Relaxed point defects in NbTa3As4O20 (P4)

Each is one defect in a periodic cell, named by the atoms that it adds and removes. Nearby atoms may have rearranged, and its site needn't be the most stable one. Unless it was free, the lattice is the bulk crystal's, which may come from another functional.

One O vacancy (As16Nb4O79Ta12), relaxed in r2SCAN:
111
Lattice="6.5999 6.5999 -7.9853 13.1997 0 -15.9707 -13.1997 -13.1997 0" pbc="T T T"
Nb 6.391 -6.636 -22.887
O 9.876 -3.278 -22.884
O 16.49 3.311 -22.887
Nb 13.18 0 -22.813
Ta 9.889 -3.28 -21.069
Ta 16.491 3.305 -21.061
O 13.187 -0.004 -21.011
O 7.942 -3.603 -20.895
O 9.577 -1.331 -20.881
O 14.538 2.969 -20.893
O 16.144 5.255 -20.892
As 9.901 0.017 -19.943
O 4.661 -6.927 -19.073
O 6.261 -4.651 -19.055
O 11.255 -0.31 -19.001
O 12.857 1.953 -19.029
Ta 6.598 -6.591 -18.833
Ta 13.208 0.012 -18.841
O 1.34 -10.186 -16.967
O 6.591 -6.592 -17.04
O 2.998 -7.958 -16.933
O 3.627 -5.233 -16.924
O 7.946 -3.644 -16.909
O 5.268 -2.991 -16.924
O 9.534 -1.348 -16.918
O 10.22 1.339 -16.891
O 11.843 3.589 -16.885
As 0.028 -9.883 -15.987
As 3.305 -6.596 -16.014
As 6.601 -3.302 -15.963
As 9.76 0.014 -15.981
O -0.186 -11.278 -15.052
O 0.329 -8.556 -15.02
O 4.644 -6.915 -15.037
O 1.959 -6.283 -15.048
O 6.275 -4.646 -15.013
O 6.932 -1.954 -15.029
O 11.134 -0.338 -15.005
O 8.482 0.36 -14.998
O 3.295 -3.299 -14.901
O 9.887 3.307 -14.899
Nb 0.018 -6.587 -14.847
Nb 6.456 -0.015 -14.834
O 0.014 -6.589 -13.053
Ta 3.292 -3.295 -13.088
Ta 9.889 3.311 -13.073
O 6.542 -0.002 -13.029
O -1.348 -9.571 -12.942
O 3.634 -5.244 -12.906
O 1.341 -3.62 -12.924
O 5.243 -2.958 -12.915
O 2.949 -1.327 -12.944
O 10.221 1.351 -12.924
O 7.936 2.982 -12.907
O 9.564 5.266 -12.921
As -0.013 -9.884 -11.981
As 6.589 -3.291 -11.976
As 9.881 0.009 -11.979
O -0.339 -4.635 -11.053
O 0.311 -8.54 -11.036
O -1.955 -6.909 -11.041
O 1.95 -6.254 -11.026
O 6.906 -1.944 -11.034
O 4.625 -0.308 -11.039
O 8.538 0.343 -11.039
O 6.253 1.965 -11.027
O -3.293 -9.872 -10.933
O 3.291 -3.286 -10.903
Ta 6.585 0.009 -10.861
Ta -0.009 -6.585 -10.844
Ta -3.296 -9.829 -9.103
Ta 3.282 -3.289 -9.08
O 6.579 0.001 -9.053
O 0.01 -6.578 -9.048
O -5.254 -10.24 -8.95
O -3.595 -7.945 -8.9
O 1.341 -3.635 -8.913
O -1.336 -2.977 -8.93
O 2.977 -1.341 -8.917
O 3.634 1.348 -8.91
O 5.246 3.659 -8.908
O -3.066 -5.258 -8.846
As -0.007 -3.307 -7.966
As 3.301 0.002 -7.962
As 6.614 3.302 -8.005
As -3.575 -6.577 -7.797
O -6.236 -8.524 -7.08
O -1.989 -6.916 -7.099
O -6.923 -11.225 -7.042
O -0.363 -4.633 -7.017
O 0.329 -1.949 -7.042
O 4.65 -0.325 -7.029
O 1.943 0.332 -7.041
O -6.529 -6.599 -5.151
O -7.948 -9.544 -4.954
O -3.034 -5.261 -4.984
O -1.357 -2.967 -4.926
O 3.626 1.351 -4.949
As -6.609 -9.887 -4.005
As -3.317 -6.591 -3.999
As -0.011 -3.293 -3.984
As 3.302 0.012 -3.997
O -6.27 -8.536 -3.073
O 1.941 0.341 -3.07
O -4.655 -6.262 -3.047
O 0.313 -1.937 -3.047
O -9.874 -9.933 -2.947
O -3.296 -3.315 -2.92
Ta -9.878 -9.958 -1.118
Ta -3.307 -3.312 -1.097
O 0.059 0.018 -1.034
